Relaxed surfaces of SnO2 (Pbcn)

Miller indices refer to the conventional cell with roughly a = 4.7 Å, b = 5.7 Å, c = 5.2 Å. A slab's termination, or an adsorbate's site, needn't be the most stable one. Unless it was free, the lattice is the bulk crystal's, which may come from another functional.

A (110) slab (16 O and 8 Sn atoms), relaxed in r2SCAN:
24
Lattice="5.238 0 0 0 7.4422 0 0 0 20.3973" pbc="T T F"
O 0.291 0.121 7.156
O 2.328 3.842 7.156
O 3.024 1.087 7.828
O 4.833 4.808 7.828
Sn 3.846 2.943 7.984
Sn 4.011 6.664 7.984
Sn 1.279 0.657 8.83
O 0.394 2.494 8.761
Sn 1.34 4.378 8.83
O 2.225 6.215 8.761
O 3.024 3.506 9.766
O 4.833 7.227 9.766
O 2.214 0.928 10.631
O 0.405 4.649 10.631
Sn 3.898 0.055 11.568
O 4.844 1.939 11.636
Sn 3.959 3.777 11.568
O 3.013 5.66 11.636
Sn 1.392 1.491 12.413
Sn 1.227 5.212 12.413
O 2.214 3.347 12.569
O 0.405 7.068 12.569
O 2.91 0.591 13.241
O 4.947 4.312 13.241

A (110) slab with OH added as an adsorbate (1 H, 17 O and 8 Sn atoms, net moment 1 μB), relaxed in r2SCAN with the first 12 atoms held:
26
Lattice="5.238 0 0 0 7.4422 0 0 0 20.3973" pbc="T T F"
O 0.291 0.121 5.906
O 2.328 3.842 5.906
O 3.024 1.087 6.578
O 4.833 4.808 6.578
Sn 3.846 2.943 6.734
Sn 4.011 6.664 6.734
O 0.394 2.494 7.511
O 2.225 6.215 7.511
Sn 1.279 0.657 7.58
Sn 1.34 4.378 7.58
O 3.024 3.506 8.516
O 4.833 7.227 8.516
O 2.199 0.927 9.405
O 0.449 4.631 9.436
Sn 3.881 0.009 10.279
Sn 3.957 3.827 10.297
O 2.967 5.659 10.265
O 4.742 1.939 10.447
Sn 1.329 1.493 11.148
O 2.196 3.296 11.338
Sn 1.259 5.23 11.338
O 0.366 7.103 11.301
O 2.888 0.545 12.042
O 4.839 4.404 12.009
H 3.238 5.639 12.906
O 2.314 5.964 12.965

A (110) slab (16 O and 8 Sn atoms), relaxed in HSE06+D4 with the first 12 atoms held:
24
Lattice="5.238 0 0 0 7.4422 0 0 0 20.3973" pbc="T T F"
O 0.291 0.121 5.906
O 2.328 3.842 5.906
O 3.024 1.087 6.578
O 4.833 4.808 6.578
Sn 3.846 2.943 6.734
Sn 4.011 6.664 6.734
O 0.394 2.494 7.511
O 2.225 6.215 7.511
Sn 1.279 0.657 7.58
Sn 1.34 4.378 7.58
O 3.024 3.506 8.516
O 4.833 7.227 8.516
O 2.221 0.928 9.358
O 0.398 4.649 9.358
Sn 3.9 0.059 10.304
Sn 3.957 3.78 10.304
O 4.842 1.946 10.379
O 3.015 5.667 10.379
Sn 1.395 1.5 11.116
Sn 1.224 5.221 11.116
O 2.205 3.352 11.271
O 0.414 7.073 11.271
O 2.902 0.609 11.953
O 4.955 4.33 11.953

A (110) slab with OH added as an adsorbate (1 H, 17 O and 8 Sn atoms, net moment 1 μB), relaxed in HSE06+D4 with the first 12 atoms held:
26
Lattice="5.238 0 0 0 7.4422 0 0 0 20.3973" pbc="T T F"
O 0.291 0.121 5.906
O 2.328 3.842 5.906
O 3.024 1.087 6.578
O 4.833 4.808 6.578
Sn 3.846 2.943 6.734
Sn 4.011 6.664 6.734
O 0.394 2.494 7.511
O 2.225 6.215 7.511
Sn 1.279 0.657 7.58
Sn 1.34 4.378 7.58
O 3.024 3.506 8.516
O 4.833 7.227 8.516
O 2.205 0.93 9.385
O 0.444 4.633 9.413
O 2.972 5.664 10.245
Sn 3.876 0.014 10.262
Sn 3.956 3.831 10.282
O 4.739 1.947 10.434
Sn 1.326 1.502 11.105
O 2.186 3.303 11.296
Sn 1.256 5.245 11.288
O 0.367 7.114 11.251
O 2.866 0.543 12.005
O 4.85 4.42 11.967
H 3.218 5.704 12.881
O 2.296 6.023 12.904
